Relaxed structures from a DFT study of an adlayer of atomic B on W(110)

They can include metastable forms and reference structures, such as a clean host or a free molecule. Learned potentials proposed many of the starting structures, and made any amorphous part.

A slab (B25W64), relaxed in rev-vdW-DF2 with the first 32 atoms held:
89
Lattice="10.9878 0 0 -3.6626 10.3594 0 0 0 22.5" pbc="T T F"
W 0 0 6
W 2.747 0 6
W 5.494 0 6
W 8.241 0 6
W -0.916 2.59 6
W 1.831 2.59 6
W 4.578 2.59 6
W 7.325 2.59 6
W -1.831 5.18 6
W 0.916 5.18 6
W 3.663 5.18 6
W 6.41 5.18 6
W -2.747 7.769 6
W 0 7.769 6
W 2.747 7.769 6
W 5.494 7.769 6
W 0.916 1.295 8.243
W 3.663 1.295 8.243
W 6.41 1.295 8.243
W 9.156 1.295 8.243
W 0 3.885 8.243
W 2.747 3.885 8.243
W 5.494 3.885 8.243
W 8.241 3.885 8.243
W -0.916 6.475 8.243
W 1.831 6.475 8.243
W 4.578 6.475 8.243
W 7.325 6.475 8.243
W -1.831 9.064 8.243
W 0.916 9.064 8.243
W 3.663 9.064 8.243
W 6.41 9.064 8.243
W -0.002 0.061 10.427
W 4.569 2.527 10.374
W 6.475 5.219 10.394
W 5.461 7.745 10.433
W 8.181 0.018 10.462
W -0.904 2.648 10.536
W 1.833 2.625 10.497
W 7.384 2.573 10.48
W 3.645 5.164 10.476
W -2.734 7.796 10.48
W -0.922 10.32 10.462
W 1.835 10.332 10.524
W -1.806 5.201 10.587
W 0.927 5.178 10.613
W 2.745 7.748 10.552
W -0.005 7.753 10.561
W 5.589 3.812 12.333
W 6.27 9.168 12.467
W 3.593 1.274 12.625
W 0.971 1.29 12.682
W 9.138 1.312 12.721
W 4.69 6.25 12.724
W 2.936 3.797 12.819
W 1.931 6.447 12.846
W 7.255 6.702 12.78
W 0.898 9.017 12.783
W -1.984 9.136 12.778
W 6.342 1.287 12.861
W 8.246 4.018 12.869
W -0.909 6.543 12.884
W 3.701 8.969 12.851
W 0.218 3.827 13.058
B 4.739 2.6 14.085
B 6.472 4.996 14.092
B 5.443 7.913 14.123
B 7.23 10.346 14.16
B -0.5 10.093 14.272
B 4.683 0.516 14.437
B 4.815 4.362 14.439
B 7.138 8.536 14.434
B 7.737 0.488 14.48
B -0.367 1.665 14.48
B 7.765 2.327 14.542
B 9.449 2.933 14.542
B 6.329 3.292 14.471
B 1.806 4.792 14.467
B 3.401 5.449 14.524
B 8.404 5.782 14.472
B 3.708 7.254 14.487
B -2.405 7.561 14.518
B -0.748 8.381 14.537
B 2.454 9.998 14.538
B -1.255 4.8 14.556
B 0.388 5.625 14.591
B 0.634 7.408 14.597
B 2.269 8.181 14.565
B 9.056 1.33 15.078

A slab (B27W64), relaxed in rev-vdW-DF2 with the first 32 atoms held:
91
Lattice="10.9878 0 0 -3.6626 10.3594 0 0 0 22.5" pbc="T T F"
W 0 0 6
W 2.747 0 6
W 5.494 0 6
W 8.241 0 6
W -0.916 2.59 6
W 1.831 2.59 6
W 4.578 2.59 6
W 7.325 2.59 6
W -1.831 5.18 6
W 0.916 5.18 6
W 3.663 5.18 6
W 6.41 5.18 6
W -2.747 7.769 6
W 0 7.769 6
W 2.747 7.769 6
W 5.494 7.769 6
W 0.916 1.295 8.243
W 3.663 1.295 8.243
W 6.41 1.295 8.243
W 9.156 1.295 8.243
W 0 3.885 8.243
W 2.747 3.885 8.243
W 5.494 3.885 8.243
W 8.241 3.885 8.243
W -0.916 6.475 8.243
W 1.831 6.475 8.243
W 4.578 6.475 8.243
W 7.325 6.475 8.243
W -1.831 9.064 8.243
W 0.916 9.064 8.243
W 3.663 9.064 8.243
W 6.41 9.064 8.243
W 4.594 2.604 10.359
W 6.402 5.16 10.359
W -2.739 7.789 10.36
W -0.931 10.345 10.359
W 10.949 0.027 10.516
W 1.795 2.628 10.501
W 7.364 2.562 10.516
W -1.783 5.157 10.501
W 3.646 5.191 10.549
W 0.017 7.758 10.549
W 5.446 7.792 10.501
W 1.869 10.321 10.501
W -0.895 2.619 10.551
W 0.924 5.191 10.641
W 2.739 7.758 10.641
W 4.558 10.33 10.551
W 3.663 1.295 12.351
W 7.325 6.474 12.352
W 5.582 3.822 12.533
W -1.919 9.127 12.534
W 9.156 1.295 12.697
W 2.846 3.818 12.848
W 4.674 6.404 12.848
W -1.011 6.545 12.848
W 0.818 9.13 12.848
W 1.057 1.27 12.855
W 6.269 1.319 12.857
W 0.006 3.893 12.939
W 8.171 4.009 12.857
W 6.48 8.94 12.856
W 3.657 9.056 12.939
W 1.831 6.474 13.005
B 2.867 0.017 14.118
B 4.459 2.572 14.118
B 6.386 5.298 14.119
B 8.264 7.651 14.118
B 10.453 0.378 14.315
B 7.861 2.211 14.317
B 4.614 4.508 14.391
B -0.95 8.441 14.391
B 4.47 0.771 14.465
B 2.856 1.818 14.466
B 8.088 5.888 14.466
B 6.563 7.061 14.466
B 7.546 0.513 14.58
B -0.219 2.075 14.578
B 1.462 2.888 14.6
B 9.356 3.074 14.579
B 1.597 4.662 14.633
B -1.426 4.931 14.6
B 3.257 5.467 14.587
B 0.201 5.648 14.633
B 3.462 7.3 14.633
B 0.407 7.482 14.587
B 5.09 8.019 14.601
B 2.067 8.287 14.633
B 5.295 9.874 14.58
B 2.202 10.061 14.6
B 9.158 1.294 15.004

A slab (B27W64), relaxed in rev-vdW-DF2 with the first 32 atoms held:
91
Lattice="10.9878 0 0 -3.6626 10.3594 0 0 0 22.5" pbc="T T F"
W 0 0 6
W 2.747 0 6
W 5.494 0 6
W 8.241 0 6
W -0.916 2.59 6
W 1.831 2.59 6
W 4.578 2.59 6
W 7.325 2.59 6
W -1.831 5.18 6
W 0.916 5.18 6
W 3.663 5.18 6
W 6.41 5.18 6
W -2.747 7.769 6
W 0 7.769 6
W 2.747 7.769 6
W 5.494 7.769 6
W 0.916 1.295 8.243
W 3.663 1.295 8.243
W 6.41 1.295 8.243
W 9.156 1.295 8.243
W 0 3.885 8.243
W 2.747 3.885 8.243
W 5.494 3.885 8.243
W 8.241 3.885 8.243
W -0.916 6.475 8.243
W 1.831 6.475 8.243
W 4.578 6.475 8.243
W 7.325 6.475 8.243
W -1.831 9.064 8.243
W 0.916 9.064 8.243
W 3.663 9.064 8.243
W 6.41 9.064 8.243
W 4.592 2.583 10.31
W 6.439 5.215 10.383
W 8.239 7.768 10.425
W -0.941 10.321 10.384
W 10.959 0.036 10.514
W 1.808 2.616 10.504
W 7.376 2.566 10.492
W -1.82 5.168 10.534
W 3.627 5.196 10.51
W 0.018 7.758 10.54
W 5.457 7.779 10.508
W 1.871 10.318 10.503
W 4.567 10.356 10.534
W -0.893 2.615 10.563
W 0.925 5.176 10.62
W 2.735 7.753 10.601
W 3.71 1.288 12.327
W 5.524 3.835 12.333
W 7.257 6.566 12.63
W -1.925 9.079 12.612
W 9.127 1.375 12.739
W 6.418 9.054 12.744
W -0.933 6.475 12.769
W 3.585 9.05 12.803
W 1.083 1.243 12.885
W 6.301 1.343 12.867
W 2.889 3.77 12.853
W 0.078 3.857 12.937
W 8.172 4.014 12.871
W 4.663 6.328 12.852
W 0.795 9.088 12.901
W 1.886 6.416 12.991
B 2.883 0.061 14.069
B 6.405 5.017 14.084
B 4.607 2.566 14.167
B -2.423 7.542 14.235
B 10.457 0.364 14.305
B 5.026 8.122 14.334
B 4.489 0.722 14.438
B 6.297 3.288 14.444
B 8.332 5.849 14.44
B -0.904 8.306 14.438
B 2.917 1.802 14.46
B 4.762 4.417 14.459
B 7.558 0.464 14.64
B -0.203 2.041 14.584
B 7.761 2.266 14.584
B 1.516 2.859 14.611
B 9.405 3.04 14.572
B -1.33 4.85 14.583
B 3.322 5.406 14.583
B 0.29 5.619 14.61
B 3.53 7.298 14.588
B 0.491 7.414 14.574
B 2.145 8.262 14.616
B 5.317 9.833 14.585
B 2.26 10.058 14.606
B 1.687 4.63 14.652
B 9.159 1.276 15.052

A slab (B27W64), relaxed in rev-vdW-DF2 with the first 32 atoms held:
91
Lattice="10.9878 0 0 -3.6626 10.3594 0 0 0 22.5" pbc="T T F"
W 0 0 6
W 2.747 0 6
W 5.494 0 6
W 8.241 0 6
W -0.916 2.59 6
W 1.831 2.59 6
W 4.578 2.59 6
W 7.325 2.59 6
W -1.831 5.18 6
W 0.916 5.18 6
W 3.663 5.18 6
W 6.41 5.18 6
W -2.747 7.769 6
W 0 7.769 6
W 2.747 7.769 6
W 5.494 7.769 6
W 0.916 1.295 8.243
W 3.663 1.295 8.243
W 6.41 1.295 8.243
W 9.156 1.295 8.243
W 0 3.885 8.243
W 2.747 3.885 8.243
W 5.494 3.885 8.243
W 8.241 3.885 8.243
W -0.916 6.475 8.243
W 1.831 6.475 8.243
W 4.578 6.475 8.243
W 7.325 6.475 8.243
W -1.831 9.064 8.243
W 0.916 9.064 8.243
W 3.663 9.064 8.243
W 6.41 9.064 8.243
W 4.599 2.575 10.312
W 0.016 0.078 10.419
W 6.459 5.22 10.417
W 5.426 7.729 10.419
W -0.937 10.299 10.417
W 8.191 0.035 10.506
W 1.829 2.633 10.49
W 7.393 2.573 10.508
W 3.621 5.168 10.49
W -2.745 7.768 10.465
W 1.869 10.301 10.508
W -0.898 2.618 10.596
W -1.825 5.195 10.591
W 0.915 5.18 10.612
W 2.727 7.743 10.596
W -0.012 7.758 10.591
W 3.761 1.276 12.342
W 5.545 3.798 12.342
W 6.285 9.152 12.362
W 1.151 1.322 12.795
W 4.631 6.243 12.795
W 7.187 6.71 12.796
W -2.099 9.116 12.796
W 6.381 1.315 12.863
W 9.213 1.334 12.887
W 2.932 3.754 12.887
W 0.089 3.885 12.919
W 8.195 3.993 12.9
W 1.861 6.391 12.919
W -1.003 6.536 12.861
W 3.644 8.998 12.887
W 0.798 9.071 12.901
B 2.957 0.035 14.118
B 10.739 0.049 14.143
B 6.447 4.97 14.118
B 5.364 7.987 14.142
B 4.65 2.539 14.167
B 4.564 0.687 14.448
B 6.367 3.238 14.448
B 2.959 1.795 14.452
B -0.127 2.025 14.508
B 4.788 4.381 14.452
B 8.325 5.788 14.489
B 3.543 7.214 14.508
B -0.85 8.349 14.489
B 7.034 8.623 14.481
B 5.461 9.735 14.475
B 7.685 0.393 14.606
B 7.801 2.217 14.592
B 1.507 2.82 14.583
B 9.465 2.97 14.6
B 1.692 4.63 14.634
B -1.316 4.797 14.589
B 3.337 5.409 14.583
B 0.305 5.611 14.601
B 0.533 7.411 14.59
B -2.485 7.584 14.553
B 2.186 8.215 14.601
B 2.341 10.034 14.592

A slab (B27W64), relaxed in rev-vdW-DF2 with the first 32 atoms held:
91
Lattice="10.9878 0 0 -3.6626 10.3594 0 0 0 22.5" pbc="T T F"
W 0 0 6
W 2.747 0 6
W 5.494 0 6
W 8.241 0 6
W -0.916 2.59 6
W 1.831 2.59 6
W 4.578 2.59 6
W 7.325 2.59 6
W -1.831 5.18 6
W 0.916 5.18 6
W 3.663 5.18 6
W 6.41 5.18 6
W -2.747 7.769 6
W 0 7.769 6
W 2.747 7.769 6
W 5.494 7.769 6
W 0.916 1.295 8.243
W 3.663 1.295 8.243
W 6.41 1.295 8.243
W 9.156 1.295 8.243
W 0 3.885 8.243
W 2.747 3.885 8.243
W 5.494 3.885 8.243
W 8.241 3.885 8.243
W -0.916 6.475 8.243
W 1.831 6.475 8.243
W 4.578 6.475 8.243
W 7.325 6.475 8.243
W -1.831 9.064 8.243
W 0.916 9.064 8.243
W 3.663 9.064 8.243
W 6.41 9.064 8.243
W 4.586 2.585 10.313
W 6.43 5.198 10.358
W -2.736 7.762 10.397
W -0.926 10.334 10.358
W 10.966 0.051 10.476
W 1.803 2.628 10.509
W 7.385 2.557 10.505
W 3.617 5.193 10.509
W 5.438 7.773 10.476
W 1.882 10.314 10.505
W 8.234 0.005 10.579
W -0.904 2.602 10.617
W -1.802 5.17 10.557
W 0.914 5.181 10.643
W 0.019 7.745 10.557
W 2.74 7.755 10.617
W 3.705 1.284 12.335
W 5.518 3.849 12.335
W 7.248 6.518 12.527
W -1.898 9.123 12.527
W 6.471 9.021 12.636
W 1.078 1.264 12.834
W 6.328 1.353 12.847
W 4.662 6.332 12.835
W 9.164 1.29 12.948
W 2.894 3.781 12.875
W 8.165 3.945 12.855
W -1.031 6.556 12.888
W 0.833 9.116 12.855
W 3.67 9.059 12.949
W 0.034 3.871 12.97
W 1.855 6.447 12.97
B 2.899 0.005 14.114
B 6.455 5.035 14.115
B 4.608 2.568 14.152
B 8.136 7.844 14.321
B 10.576 0.207 14.398
B 4.512 0.718 14.435
B 2.907 1.806 14.446
B 6.321 3.276 14.435
B 4.761 4.427 14.446
B 8.18 5.818 14.408
B 5.162 8.088 14.398
B -0.927 8.477 14.408
B 7.57 0.474 14.611
B -0.19 2.032 14.572
B 7.747 2.273 14.595
B 1.481 2.844 14.587
B 9.413 3.028 14.622
B 1.651 4.66 14.637
B -1.403 4.866 14.587
B 3.307 5.426 14.587
B 0.255 5.647 14.613
B 3.515 7.271 14.572
B 0.438 7.47 14.587
B 2.114 8.245 14.622
B 5.322 9.833 14.563
B 2.271 10.067 14.595
B 6.735 8.834 14.911
